Relaxed surfaces of TlHf4Nb4Ge8Sb4Te4 (Cmmm)

Miller indices refer to the conventional cell with roughly a = 5.2 Å, b = 39.9 Å, c = 5.3 Å. A slab's termination, or an adsorbate's site, needn't be the most stable one. Unless it was free, the lattice is the bulk crystal's, which may come from another functional.

A (010) slab (16 Ge, 8 Hf, 8 Nb, 8 Sb, 8 Te and 2 Tl atoms), relaxed in r2SCAN+rVV10:
50
Lattice="5.2654 0 0 0 10.5305 0 0 0 34.8703" pbc="T T F"
Tl 0 10.529 7.737
Te 0 2.611 9.846
Te 2.633 5.265 9.838
Te 0 7.92 9.846
Te 2.633 0.001 9.854
Hf 2.633 2.635 11.221
Hf 0 5.266 11.225
Hf 2.633 7.895 11.221
Hf 0 0 11.268
Ge 1.323 1.319 13.32
Ge 3.942 1.319 13.32
Ge 1.312 3.95 13.31
Ge 3.953 3.95 13.31
Ge 1.312 6.581 13.311
Ge 3.953 6.581 13.311
Ge 1.323 9.211 13.319
Ge 3.942 9.211 13.319
Nb 0 2.634 15.346
Nb 2.633 5.265 15.342
Nb 0 7.898 15.347
Nb 2.633 10.529 15.353
Sb 0 0 16.514
Sb 2.633 2.633 16.51
Sb 0 5.265 16.512
Sb 2.633 7.897 16.514
Sb 2.633 0 18.361
Sb 0 2.632 18.356
Sb 2.633 5.266 18.356
Sb 0 7.898 18.358
Nb 2.633 2.634 19.518
Nb 0 5.265 19.523
Nb 2.633 7.898 19.528
Nb 0 10.529 19.524
Ge 1.323 1.314 21.55
Ge 3.942 1.314 21.55
Ge 1.323 3.952 21.551
Ge 3.942 3.952 21.551
Ge 1.312 6.582 21.559
Ge 3.953 6.582 21.559
Ge 1.312 9.213 21.56
Ge 3.953 9.213 21.56
Hf 0 2.632 23.603
Hf 2.633 5.268 23.65
Hf 0 7.897 23.645
Hf 2.633 10.528 23.65
Te 0 0.022 25.025
Te 2.633 2.632 25.016
Te 0 5.243 25.024
Te 2.633 7.898 25.032
Tl 0 2.634 27.134

A (130) slab (24 Ge, 12 Hf, 12 Nb, 12 Sb, 12 Te and 3 Tl atoms), relaxed in r2SCAN+rVV10:
75
Lattice="5.2654 0 0 0 21.3824 0 0 0 28.7755" pbc="T T F"
Nb 2.633 13.068 7.735
Sb 0 14.076 7.748
Te 0 7.182 7.832
Ge 1.314 10.803 7.901
Ge 3.951 10.803 7.901
Te 2.633 1.259 8.026
Hf 0 0.174 8.413
Hf 2.633 8.345 8.494
Ge 1.321 19.197 8.46
Ge 3.945 19.197 8.46
Sb 2.633 15.929 8.591
Tl 0 4.069 9.142
Nb 0 16.89 9.142
Nb 0 12.157 10.014
Te 2.633 6.069 10.353
Ge 1.327 9.825 10.379
Ge 3.938 9.825 10.379
Sb 2.633 13.258 10.432
Hf 2.633 20.788 10.53
Hf 0 7.369 10.819
Ge 1.315 18.379 10.981
Ge 3.95 18.379 10.981
Te 0 0.749 11.118
Sb 0 14.9 11.074
Nb 2.633 16.007 11.529
Nb 2.633 11.167 12.415
Te 0 5.086 12.764
Ge 1.314 8.807 12.84
Ge 3.952 8.807 12.84
Sb 0 12.261 12.836
Hf 0 19.833 13.031
Hf 2.633 6.358 13.306
Sb 2.633 13.972 13.521
Ge 1.315 17.427 13.463
Ge 3.951 17.427 13.463
Te 2.633 21.129 13.485
Nb 0 15.067 13.954
Tl 0 1.945 14.388
Nb 0 10.205 14.821
Te 2.633 4.143 15.291
Ge 1.315 7.845 15.313
Ge 3.951 7.845 15.313
Sb 2.633 11.3 15.255
Hf 2.633 18.914 15.469
Hf 0 5.439 15.745
Sb 0 13.011 15.94
Ge 1.314 16.464 15.935
Ge 3.952 16.464 15.935
Te 0 20.186 16.012
Nb 2.633 14.105 16.361
Nb 2.633 9.265 17.247
Te 0 3.141 17.657
Sb 0 10.372 17.701
Ge 1.315 6.893 17.794
Ge 3.95 6.893 17.794
Hf 0 17.903 17.957
Hf 2.633 4.484 18.246
Sb 2.633 12.014 18.343
Ge 1.327 15.447 18.396
Ge 3.938 15.447 18.396
Te 2.633 19.203 18.422
Nb 0 13.115 18.762
Nb 0 8.382 19.633
Tl 0 21.203 19.633
Sb 2.633 9.343 20.185
Ge 1.321 6.075 20.316
Ge 3.945 6.075 20.316
Hf 2.633 16.927 20.281
Hf 0 3.716 20.362
Te 2.633 2.63 20.75
Ge 1.314 14.469 20.875
Ge 3.951 14.469 20.875
Te 0 18.09 20.944
Sb 0 11.196 21.027
Nb 2.633 12.204 21.041

A (010) slab (8 Ge, 4 Hf, 4 Nb, 4 Sb, 4 Te and 1 Tl atoms), relaxed in r2SCAN+rVV10 with the first 12 atoms held:
25
Lattice="5.2653 0 0 0 5.2654 0 0 0 32.5181" pbc="T T F"
Nb 2.633 0 12.994
Nb 0 2.633 12.994
Sb 0 0 14.159
Sb 2.633 2.633 14.159
Sb 2.633 0 16.007
Sb 0 2.633 16.007
Nb 0 0 17.172
Nb 2.633 2.633 17.172
Ge 1.315 1.318 19.203
Ge 3.95 1.318 19.203
Ge 1.315 3.948 19.203
Ge 3.95 3.948 19.203
Te 2.633 0 7.495
Te 0 2.633 7.495
Hf 0 0 8.862
Hf 2.633 2.633 8.863
Ge 1.316 1.316 10.963
Ge 3.949 1.316 10.963
Ge 1.316 3.949 10.963
Ge 3.949 3.949 10.963
Hf 2.633 0 21.261
Hf 0 2.633 21.302
Te 0 0 22.674
Te 2.633 2.633 22.674
Tl 2.633 0 24.739

A (151) slab (32 Ge, 16 Hf, 16 Nb, 16 Sb, 16 Te and 4 Tl atoms), relaxed in r2SCAN+rVV10 with the first 49 atoms held:
100
Lattice="7.4463 0 0 1.8613 21.9423 0 0 0 29.8622" pbc="T T F"
Sb 3.723 16.057 12.011
Sb 7.446 16.057 12.01
Te 1.861 3.398 12.248
Te 5.584 3.398 12.248
Ge 3.723 12.372 12.342
Ge 7.446 12.374 12.339
Ge 3.721 21.415 12.464
Ge 7.448 21.414 12.465
Hf 3.723 9.686 13.138
Hf 7.446 9.715 13.151
Nb 1.861 14.212 13.202
Nb 5.584 14.212 13.202
Hf 3.723 1.34 13.339
Nb 3.723 18.786 13.289
Nb 7.446 18.785 13.289
Hf 7.446 1.369 13.353
Ge 1.863 11.583 14.026
Ge 5.583 11.583 14.026
Ge 1.861 20.626 14.149
Te 1.861 7.658 14.243
Te 5.584 7.658 14.243
Ge 5.584 20.624 14.152
Sb 1.861 16.94 14.48
Sb 5.584 16.941 14.48
Tl 3.723 4.738 14.931
Sb 3.723 14.478 15.382
Sb 7.446 14.478 15.382
Te 1.861 1.818 15.619
Te 5.584 1.818 15.619
Ge 3.723 10.794 15.71
Ge 7.446 10.793 15.714
Ge 3.725 19.835 15.836
Ge 7.444 19.835 15.836
Hf 3.723 8.136 16.523
Hf 7.446 8.107 16.509
Nb 1.861 12.633 16.574
Nb 5.584 12.633 16.574
Nb 3.723 17.206 16.66
Nb 7.446 17.206 16.66
Hf 1.861 21.703 16.711
Hf 5.584 21.732 16.725
Ge 1.859 10.004 17.398
Ge 5.586 10.004 17.398
Ge 1.861 19.045 17.523
Ge 5.584 19.046 17.52
Te 1.861 6.079 17.615
Te 5.584 6.078 17.615
Sb 1.861 15.362 17.852
Sb 5.584 15.361 17.852
Te 1.856 10.907 7.572
Sb 3.723 17.729 8.617
Sb 7.445 17.729 8.621
Te 5.611 4.625 8.657
Ge 5.586 0.845 9.02
Ge 1.871 0.951 8.971
Ge 3.702 14.019 8.953
Ge 7.464 14.014 8.953
Hf 3.571 11.304 9.756
Hf 7.589 11.293 9.763
Nb 1.862 15.826 9.906
Nb 5.582 15.815 9.902
Hf 7.323 2.777 10.036
Nb 3.744 20.373 10.023
Hf 3.864 2.82 10.07
Nb 7.425 20.307 10.058
Ge 5.583 13.193 10.515
Ge 1.859 13.243 10.645
Ge 3.726 0.237 10.705
Ge 7.446 0.209 10.708
Te 5.579 9.339 10.675
Te 1.854 9.202 10.951
Tl 7.019 6.349 11.126
Sb 1.876 18.506 11.052
Sb 5.569 18.49 11.062
Tl 7.032 3.18 18.595
Sb 3.71 12.927 18.795
Sb 7.46 12.906 18.819
Te 1.852 0.24 18.901
Te 5.564 0.149 19.25
Ge 3.728 9.235 19.156
Ge 7.446 9.264 19.156
Ge 3.719 18.166 19.228
Ge 7.457 18.21 19.334
Hf 3.854 6.653 19.785
Hf 7.323 6.696 19.826
Nb 1.889 11.042 19.844
Nb 5.559 11.104 19.81
Nb 3.72 15.589 19.959
Nb 7.451 15.596 19.967
Hf 1.999 20.114 20.105
Hf 5.465 20.073 20.087
Ge 5.587 8.618 20.844
Ge 1.878 8.508 20.887
Ge 1.87 17.413 20.932
Ge 5.588 17.399 20.919
Te 5.595 4.791 21.172
Sb 1.869 13.686 21.245
Sb 5.58 13.685 21.24
Tl 2.857 1.652 21.644
Te 3.772 20.626 22.334

A (131) slab (24 Ge, 12 Hf, 12 Nb, 12 Sb, 12 Te and 3 Tl atoms), relaxed in r2SCAN+rVV10 with the first 29 atoms held:
75
Lattice="7.4463 0 0 -1.8617 20.6402 0 0 0 27.0257" pbc="T T F"
Ge 1.86 6.606 11.502
Ge 5.586 6.605 11.502
Ge 0.002 15.042 11.94
Ge 3.721 15.042 11.939
Te 1.862 2.768 12.357
Te 5.585 2.768 12.357
Sb 0 9.682 12.367
Sb 3.723 9.683 12.367
Hf 5.585 17.028 12.498
Hf 1.861 17.059 12.506
Nb 0 12.583 13.182
Nb 3.723 12.583 13.182
Ge 0 6.102 13.292
Ge 3.723 6.101 13.296
Tl 0 0 13.513
Ge 1.861 14.539 13.73
Ge 5.585 14.538 13.733
Nb 1.862 8.057 13.844
Nb 5.585 8.057 13.844
Hf 0 3.612 14.528
Hf 3.723 3.582 14.52
Sb 1.862 10.957 14.659
Sb 5.585 10.958 14.659
Te 0 17.872 14.669
Te 3.723 17.872 14.669
Ge 1.863 5.598 15.086
Ge 5.583 5.598 15.086
Ge -0.002 14.035 15.524
Ge 3.725 14.035 15.524
Te 3.735 19.455 7.288
Ge -0.004 15.875 8.231
Ge 3.716 15.786 8.304
Te 5.601 3.881 8.784
Sb -0.006 10.749 8.763
Sb 3.729 10.749 8.767
Hf 2.009 17.877 8.957
Hf 5.419 17.908 8.991
Tl 4.347 0.999 9.447
Ge 0.012 7.102 9.734
Ge 3.709 7.11 9.733
Nb 3.733 13.525 9.746
Nb -0.012 13.59 9.7
Ge 1.86 15.465 10.089
Ge 5.582 15.473 10.078
Nb 1.858 9.069 10.338
Nb 5.589 9.068 10.331
Te -0.006 18.871 10.866
Hf -0.097 4.58 10.96
Hf 3.814 4.616 10.955
Sb 1.845 11.918 11.031
Sb 5.6 11.911 11.044
Te 3.718 18.83 11.114
Te 5.579 1.81 15.912
Sb 0.016 8.727 15.985
Sb 3.707 8.724 15.992
Hf 1.953 16.024 16.07
Hf 5.487 16.06 16.067
Te 1.855 1.769 16.159
Nb 0 11.572 16.688
Nb 3.723 11.572 16.695
Ge -0.002 5.168 16.948
Ge 3.722 5.174 16.937
Nb 1.854 7.05 17.326
Nb 5.592 7.115 17.28
Ge 1.849 13.529 17.293
Ge 5.597 13.539 17.292
Tl 2.484 19.642 17.579
Hf -0.167 2.733 18.036
Hf 3.87 2.761 18.068
Te 3.738 16.758 18.242
Sb 1.863 9.893 18.262
Sb 5.582 9.89 18.259
Ge 5.578 4.855 18.721
Ge 1.859 4.764 18.795
Te 5.596 1.185 19.738

A (021) slab (24 Ge, 12 Hf, 12 Nb, 12 Sb, 12 Te and 3 Tl atoms), relaxed in r2SCAN+rVV10 with the first 27 atoms held:
75
Lattice="5.2653 0 0 -2.6326 20.5561 0 0 0 29.6384" pbc="T T F"
Hf 0 17.634 11.959
Hf 0 4.976 12.59
Te 2.633 3.623 12.948
Nb 2.633 13.646 13.016
Ge 1.318 7.307 13.335
Ge 3.948 7.307 13.335
Sb 0 12.52 13.314
Tl 0 1.349 13.551
Sb 2.633 10.734 13.788
Ge -1.315 15.946 13.767
Ge 1.315 15.946 13.767
Nb 0 9.607 14.086
Te 0 19.631 14.153
Hf 2.633 18.278 14.512
Hf 2.633 5.619 15.143
Te 0 4.297 15.493
Nb 0 14.321 15.561
Ge 1.318 7.981 15.877
Ge 3.948 7.981 15.877
Sb 2.633 13.194 15.859
Sb 0 11.408 16.332
Ge -1.315 16.621 16.314
Ge 1.315 16.621 16.314
Nb 2.633 10.282 16.631
Te 2.633 20.305 16.698
Hf 0 18.983 17.049
Hf 0 6.325 17.679
Te 2.633 2.764 7.344
Hf 0 3.821 7.822
Sb 0 11.317 8.054
Ge 1.32 6.149 8.153
Ge 3.945 6.149 8.153
Nb 2.633 12.326 8.158
Tl 0 0.02 8.57
Ge -1.312 14.551 8.603
Ge 1.312 14.551 8.603
Sb 2.633 9.379 8.66
Te 0 18.171 8.992
Nb 0 8.359 9.098
Hf 2.633 16.889 9.48
Hf 2.633 4.324 10.027
Te 0 2.927 10.445
Nb 0 12.957 10.53
Ge 1.316 6.666 10.75
Ge 3.949 6.666 10.75
Sb 2.633 11.809 10.809
Ge -1.32 15.231 11.187
Ge 1.32 15.231 11.187
Sb 0 10.106 11.252
Nb 2.633 8.951 11.572
Te 2.633 18.938 11.598
Te 2.633 4.977 18.046
Nb 2.633 14.977 18.073
Sb 0 13.823 18.395
Ge 1.324 8.702 18.456
Ge 3.941 8.702 18.456
Sb 2.633 12.12 18.838
Ge -1.312 17.261 18.89
Ge 1.312 17.261 18.89
Nb 0 10.973 19.116
Te 2.633 0.457 19.173
Tl 0 2.862 19.407
Hf 2.633 19.588 19.605
Hf 2.633 7.015 20.151
Nb 0 15.571 20.549
Te 0 5.835 20.686
Ge 1.314 9.378 21.039
Ge 3.951 9.378 21.039
Sb 2.633 14.551 20.984
Nb 2.633 11.604 21.49
Ge -1.321 17.784 21.488
Ge 1.321 17.784 21.488
Sb 0 12.608 21.595
Hf 0 20.126 21.782
Te 0 0.661 22.219

A (171) slab (32 Ge, 16 Hf, 16 Nb, 16 Sb, 16 Te and 4 Tl atoms), relaxed in r2SCAN+rVV10 with the first 38 atoms held:
100
Lattice="7.4463 0 0 -1.8619 23.7621 0 0 0 27.3054" pbc="T T F"
Nb 1.861 19.832 11.729
Nb 5.584 19.833 11.729
Te 1.861 13.197 11.829
Te 5.584 13.197 11.829
Ge 1.863 3.304 12.021
Ge 5.583 3.304 12.02
Tl 3.723 10.209 12.096
Ge 1.863 17.113 12.172
Ge 5.582 17.113 12.171
Te 1.861 7.221 12.363
Te 5.584 7.221 12.363
Nb 1.861 0.585 12.463
Nb 5.584 0.585 12.463
Hf 0 5.029 13.152
Hf 3.723 5.056 13.169
Sb 1.861 22.352 13.381
Sb 5.584 22.352 13.381
Ge 0 2.283 13.579
Ge 3.723 2.285 13.576
Ge 0 16.091 13.73
Ge 3.723 16.093 13.727
Sb -0.001 19.786 13.925
Sb 3.723 19.786 13.924
Hf 0 13.32 14.136
Hf 3.723 13.347 14.154
Nb 1.861 17.791 14.842
Nb 5.584 17.791 14.842
Te 1.861 11.155 14.943
Te 5.584 11.155 14.943
Ge 1.859 1.263 15.134
Ge 5.586 1.263 15.134
Tl 0 8.167 15.209
Ge 1.859 15.071 15.285
Ge 5.586 15.071 15.285
Te 1.861 5.179 15.476
Te 5.584 5.179 15.476
Nb -0.001 22.306 15.577
Nb 3.723 22.305 15.577
Ge 0 20.159 7.433
Ge 3.722 20.159 7.431
Sb 1.855 0.195 7.691
Sb 5.591 0.196 7.688
Hf 0 17.455 8.127
Hf 3.722 17.455 8.128
Te 1.858 15.271 8.589
Te 5.586 15.272 8.588
Nb 1.862 21.905 8.657
Nb 5.583 21.9 8.66
Ge 1.865 5.18 8.758
Ge 5.581 5.182 8.759
Te 1.873 8.993 9.021
Te 5.571 8.999 9.031
Ge 1.862 19.258 9.009
Ge 5.583 19.256 9.008
Tl 0.004 11.574 9.256
Nb 1.839 2.606 9.478
Nb 5.607 2.607 9.477
Hf 3.722 7.075 10.044
Hf -0.001 7.113 10.066
Sb -0.001 0.613 10.217
Sb 3.724 0.632 10.202
Ge 3.723 4.343 10.383
Ge 0 4.372 10.378
Ge -0.001 18.17 10.671
Ge 3.723 18.167 10.671
Sb 0.002 21.84 10.8
Sb 3.72 21.84 10.802
Hf -0.001 15.382 10.994
Hf 3.723 15.363 10.991
Hf 0 3.013 16.314
Hf 3.723 2.994 16.312
Sb 1.858 20.298 16.505
Sb 5.587 20.298 16.504
Ge 0 0.209 16.634
Ge 3.723 0.206 16.635
Ge -0.001 14.033 16.922
Ge 3.722 14.004 16.927
Sb -0.001 17.744 17.103
Sb 3.723 17.763 17.089
Hf 3.723 11.263 17.239
Hf 0 11.301 17.261
Nb 1.884 15.77 17.827
Nb 5.562 15.769 17.828
Tl 3.719 6.802 18.049
Te 1.85 9.383 18.284
Te 5.598 9.377 18.275
Ge -0.002 22.88 18.296
Ge 3.724 22.882 18.297
Ge 1.857 13.196 18.547
Ge 5.588 13.194 18.547
Nb -0.002 20.233 18.648
Nb 3.724 20.238 18.645
Te 1.864 3.105 18.716
Te 5.582 3.104 18.717
Hf 0.001 0.92 19.178
Hf 3.722 0.921 19.178
Sb 1.868 18.18 19.615
Sb 5.577 18.18 19.617
Ge 1.86 21.979 19.872
Ge 5.585 21.979 19.874

A (041) slab (24 Ge, 12 Hf, 12 Nb, 12 Sb, 12 Te and 3 Tl atoms), relaxed in r2SCAN+rVV10 with the first 33 atoms held:
75
Lattice="5.2653 0 0 -2.6326 22.4884 0 0 0 29.0804" pbc="T T F"
Ge -1.315 20.846 11.818
Ge 1.315 20.846 11.818
Nb 0 0.769 12.029
Te 2.633 11.78 12.152
Te 0 17.17 12.276
Nb 0 5.693 12.399
Ge 1.315 8.105 12.612
Ge 3.95 8.105 12.612
Hf 0 10.571 12.793
Sb 2.633 4.663 12.945
Tl 2.633 15.091 13.377
Sb 0 3.031 13.81
Hf 0 19.611 13.961
Ge -1.315 22.078 14.142
Ge 1.315 22.078 14.142
Nb 2.633 2.001 14.355
Te 0 13.013 14.479
Te 2.633 18.403 14.602
Nb 2.633 6.926 14.725
Ge 1.315 9.336 14.936
Ge 3.95 9.336 14.936
Hf 2.633 11.776 15.134
Sb 0 5.897 15.271
Sb 2.633 4.264 16.136
Hf 2.633 20.873 16.272
Ge 1.318 0.824 16.471
Ge 3.948 0.824 16.471
Nb 0 3.234 16.682
Te 2.633 14.246 16.805
Te 0 19.635 16.928
Nb 0 8.159 17.051
Ge 1.315 10.57 17.264
Ge 3.95 10.57 17.264
Te 2.633 9.181 7.462
Ge 1.319 5.575 7.895
Ge 3.946 5.575 7.895
Nb 0 3.303 7.962
Sb 2.633 2.301 8.091
Hf 0 8.079 8.224
Tl 2.633 12.348 8.582
Sb 0 0.534 9.116
Te 2.633 16.272 9.347
Ge -1.317 19.779 9.374
Ge 1.317 19.779 9.374
Hf 0 17.43 9.531
Te 0 10.537 9.833
Nb 0 22.13 9.798
Nb 2.633 4.454 10.133
Ge 1.306 6.815 10.257
Ge 3.959 6.815 10.257
Hf 2.633 9.294 10.452
Sb 0 3.397 10.663
Sb 2.633 1.84 11.482
Hf 2.633 18.427 11.576
Hf 0 13.01 17.489
Sb 2.633 7.088 17.6
Tl 2.633 17.586 18.167
Sb 0 5.53 18.416
Hf 0 22.082 18.672
Ge 1.311 2.113 18.823
Ge 3.954 2.113 18.823
Nb 2.633 4.475 18.946
Nb 2.633 9.291 19.278
Te 2.633 20.887 19.254
Hf 2.633 13.988 19.553
Ge -1.313 11.644 19.701
Ge 1.313 11.644 19.701
Te 0 15.127 19.766
Sb 0 8.404 19.964
Hf 0 0.869 20.876
Sb 2.633 6.641 20.978
Nb 0 5.64 21.109
Ge 1.316 3.373 21.183
Ge 3.95 3.373 21.183
Te 0 22.312 21.612

A (150) slab (24 Ge, 12 Hf, 12 Nb, 12 Sb, 12 Te and 3 Tl atoms), relaxed in r2SCAN+rVV10 with the first 38 atoms held:
75
Lattice="5.2654 0 0 0 23.8348 0 0 0 29.9597" pbc="T T F"
Te 0 6.323 11.889
Sb 0 16.322 12.198
Hf 2.633 7.463 12.645
Ge 1.318 9.936 12.705
Ge 3.948 9.936 12.705
Nb 2.633 12.357 12.729
Tl 0 2.908 12.785
Nb 2.633 17.294 12.841
Ge 1.318 19.715 12.865
Ge 3.948 19.715 12.865
Hf 2.633 22.187 12.925
Sb 0 13.328 13.372
Te 0 23.328 13.681
Te 2.633 4.869 14.084
Sb 2.633 14.869 14.393
Hf 0 6.036 14.857
Ge 1.318 8.483 14.898
Ge 3.948 8.483 14.898
Nb 0 10.903 14.923
Nb 0 15.84 15.036
Ge 1.318 18.259 15.062
Ge 3.948 18.259 15.062
Hf 0 20.707 15.102
Sb 2.633 11.874 15.567
Te 2.633 21.874 15.876
Te 0 3.415 16.279
Sb 0 13.414 16.587
Hf 2.633 4.555 17.034
Ge 1.318 7.028 17.095
Ge 3.948 7.028 17.095
Nb 2.633 9.449 17.118
Tl 0 0 17.175
Nb 2.633 14.386 17.231
Ge 1.318 16.807 17.254
Ge 3.948 16.807 17.254
Hf 2.633 19.279 17.315
Sb 0 10.42 17.762
Te 0 20.42 18.07
Te 0 9.42 7.458
Tl 0 6.294 8.149
Hf 2.633 10.415 8.345
Ge 1.314 12.936 8.262
Ge 3.952 12.936 8.262
Nb 2.633 15.188 8.555
Sb 0 16.174 8.78
Te 2.633 7.803 9.696
Sb 2.633 17.837 9.964
Hf 0 8.979 10.439
Ge 1.326 11.463 10.49
Ge 3.94 11.463 10.49
Nb 0 13.829 10.6
Ge 1.324 21.047 10.559
Ge 3.942 21.047 10.559
Nb 0 18.66 10.728
Te 2.633 0.689 10.847
Hf 0 23.358 10.926
Sb 2.633 14.823 11.233
Sb 2.633 11.923 18.727
Hf 0 3.382 19.035
Te 2.633 2.224 19.099
Nb 0 8.081 19.228
Ge 1.323 5.695 19.396
Ge 3.942 5.695 19.396
Nb 0 12.912 19.358
Ge 1.319 15.281 19.468
Ge 3.947 15.281 19.468
Hf 0 17.803 19.568
Sb 2.633 8.904 19.994
Te 2.633 18.929 20.269
Sb 0 10.562 21.17
Nb 2.633 11.549 21.396
Hf 2.633 16.334 21.629
Ge 1.317 13.795 21.689
Ge 3.948 13.795 21.689
Te 0 17.272 22.467

A (150) slab (40 Ge, 20 Hf, 20 Nb, 20 Sb, 20 Te and 5 Tl atoms), relaxed in r2SCAN+rVV10 with the first 38 atoms held:
125
Lattice="5.2654 0 0 0 23.8348 0 0 0 38.7386" pbc="T T F"
Te 0 3.415 16.279
Sb 0 13.414 16.587
Hf 2.633 4.555 17.034
Ge 1.318 7.028 17.095
Ge 3.948 7.028 17.095
Nb 2.633 9.449 17.118
Tl 0 0 17.175
Nb 2.633 14.386 17.231
Ge 1.318 16.807 17.254
Ge 3.948 16.807 17.254
Hf 2.633 19.279 17.315
Sb 0 10.42 17.762
Te 0 20.42 18.07
Te 2.633 1.961 18.474
Sb 2.633 11.961 18.782
Hf 0 3.128 19.247
Ge 1.318 5.575 19.288
Ge 3.948 5.575 19.288
Nb 0 7.995 19.313
Nb 0 12.932 19.426
Ge 1.318 15.352 19.451
Ge 3.948 15.352 19.451
Hf 0 17.799 19.492
Sb 2.633 8.966 19.956
Te 2.633 18.966 20.265
Te 0 0.507 20.668
Sb 0 10.507 20.977
Hf 2.633 1.648 21.424
Ge 1.318 4.12 21.484
Ge 3.948 4.12 21.484
Nb 2.633 6.541 21.508
Nb 2.633 11.478 21.62
Ge 1.318 13.899 21.644
Ge 3.948 13.899 21.644
Tl 0 20.927 21.564
Hf 2.633 16.372 21.704
Sb 0 7.513 22.151
Te 0 17.512 22.46
Te 0 9.434 7.452
Tl 0 6.307 8.126
Ge 1.311 12.93 8.266
Ge 3.955 12.93 8.266
Hf 2.633 10.417 8.351
Nb 2.633 15.173 8.572
Sb 0 16.155 8.793
Te 2.633 7.8 9.682
Sb 2.633 17.795 9.983
Hf 0 8.985 10.432
Ge 1.332 11.465 10.495
Ge 3.934 11.465 10.495
Ge 1.319 21.02 10.51
Ge 3.947 21.02 10.51
Nb 0 13.812 10.616
Nb 0 18.621 10.715
Te 2.633 0.663 10.825
Hf 0 23.331 10.957
Sb 2.633 14.797 11.251
Te 0 6.325 11.837
Sb 0 16.275 12.205
Hf 2.633 7.46 12.627
Tl 0 2.871 12.688
Ge 1.315 9.954 12.685
Ge 3.951 9.954 12.685
Nb 2.633 12.342 12.775
Ge 1.318 19.7 12.81
Ge 3.948 19.7 12.81
Nb 2.633 17.26 12.875
Hf 2.633 22.149 12.862
Sb 0 13.323 13.401
Te 0 23.335 13.726
Te 2.633 4.852 14.07
Sb 2.633 14.856 14.418
Hf 0 6.033 14.838
Ge 1.318 8.486 14.884
Ge 3.947 8.486 14.884
Nb 0 10.895 14.929
Ge 1.312 18.259 15.04
Ge 3.954 18.259 15.04
Nb 0 15.835 15.058
Hf 0 20.695 15.11
Sb 2.633 11.868 15.588
Te 2.633 21.864 15.829
Te 2.633 22.898 22.906
Sb 2.633 9.063 23.152
Hf 0 0.232 23.628
Ge 1.312 2.669 23.699
Ge 3.954 2.669 23.699
Nb 0 5.093 23.68
Nb 0 10.035 23.812
Ge 1.324 12.441 23.859
Ge 3.941 12.441 23.859
Hf 0 14.897 23.899
Sb 2.633 6.075 24.321
Te 2.633 16.076 24.666
Te 0 21.426 25.011
Sb 0 7.61 25.338
Ge 1.317 1.227 25.926
Ge 3.948 1.227 25.926
Nb 2.633 3.668 25.863
Hf 2.633 22.613 25.871
Nb 2.633 8.591 25.968
Ge 1.31 10.98 26.064
Ge 3.956 10.98 26.064
Hf 2.633 13.465 26.121
Tl 0 18.014 26.095
Sb 0 4.655 26.534
Te 0 14.612 26.87
Sb 2.633 6.137 27.486
Hf 0 21.43 27.781
Te 2.633 20.272 27.905
Nb 0 2.306 28.02
Nb 0 7.119 28.121
Ge 1.325 9.468 28.248
Ge 3.94 9.468 28.248
Ge 1.319 23.743 28.224
Ge 3.946 23.743 28.224
Hf 0 11.988 28.358
Sb 2.633 3.131 28.753
Te 2.633 13.126 29.065
Sb 0 4.773 29.939
Nb 2.633 5.75 30.158
Hf 2.633 10.52 30.406
Ge 1.314 7.989 30.468
Ge 3.951 7.989 30.468
Te 0 11.459 31.253

A (150) slab (24 Ge, 12 Hf, 12 Nb, 12 Sb, 12 Te and 3 Tl atoms), relaxed in r2SCAN+rVV10 with the first 37 atoms held:
75
Lattice="5.2654 0 0 0 23.8348 0 0 0 29.9599" pbc="T T F"
Te 2.633 13.592 11.889
Sb 2.633 23.592 12.198
Hf 0 14.76 12.663
Ge 1.318 17.207 12.703
Ge 3.948 17.207 12.703
Nb 0 19.626 12.729
Nb 0 0.729 12.842
Ge 1.318 3.148 12.867
Ge 3.948 3.148 12.867
Hf 0 5.595 12.908
Sb 2.633 20.597 13.372
Te 2.633 6.763 13.681
Te 0 12.138 14.084
Sb 0 22.138 14.393
Hf 2.633 13.279 14.84
Ge 1.318 15.751 14.9
Ge 3.948 15.751 14.9
Nb 2.633 18.172 14.924
Tl 0 8.723 14.98
Nb 2.633 23.109 15.036
Ge 1.318 1.695 15.06
Ge 3.948 1.695 15.06
Hf 2.633 4.168 15.12
Sb 0 19.144 15.567
Te 0 5.309 15.876
Te 2.633 10.684 16.279
Sb 2.633 20.684 16.588
Hf 0 11.852 17.052
Ge 1.318 14.299 17.093
Ge 3.948 14.299 17.093
Nb 0 16.718 17.118
Nb 0 21.656 17.231
Ge 1.318 0.24 17.256
Ge 3.948 0.24 17.256
Hf 0 2.687 17.297
Sb 2.633 17.69 17.762
Te 2.633 3.855 18.07
Te 2.633 16.721 7.489
Hf 0 17.682 8.331
Ge 1.316 20.21 8.266
Ge 3.95 20.21 8.266
Nb 0 22.457 8.559
Sb 2.633 23.442 8.789
Te 0 15.055 9.702
Sb 0 1.266 9.963
Hf 2.633 16.204 10.391
Ge 1.311 18.726 10.49
Ge 3.954 18.726 10.49
Ge 1.315 4.475 10.551
Ge 3.95 4.475 10.551
Nb 2.633 21.094 10.601
Nb 2.633 2.094 10.729
Tl 0 11.6 10.755
Hf 2.633 6.784 10.931
Te 0 7.967 10.893
Sb 0 22.086 11.231
Sb 0 19.195 18.729
Hf 2.633 10.663 19.029
Te 0 9.48 19.067
Tl 0 5.847 19.205
Nb 2.633 15.353 19.231
Ge 1.315 12.972 19.409
Ge 3.95 12.972 19.409
Nb 2.633 20.188 19.359
Ge 1.311 22.556 19.47
Ge 3.954 22.556 19.47
Hf 2.633 1.243 19.569
Sb 0 16.181 19.997
Te 0 2.392 20.258
Sb 2.633 17.84 21.171
Nb 0 18.824 21.4
Hf 0 23.599 21.628
Ge 1.316 21.072 21.694
Ge 3.95 21.072 21.694
Te 2.633 0.726 22.47
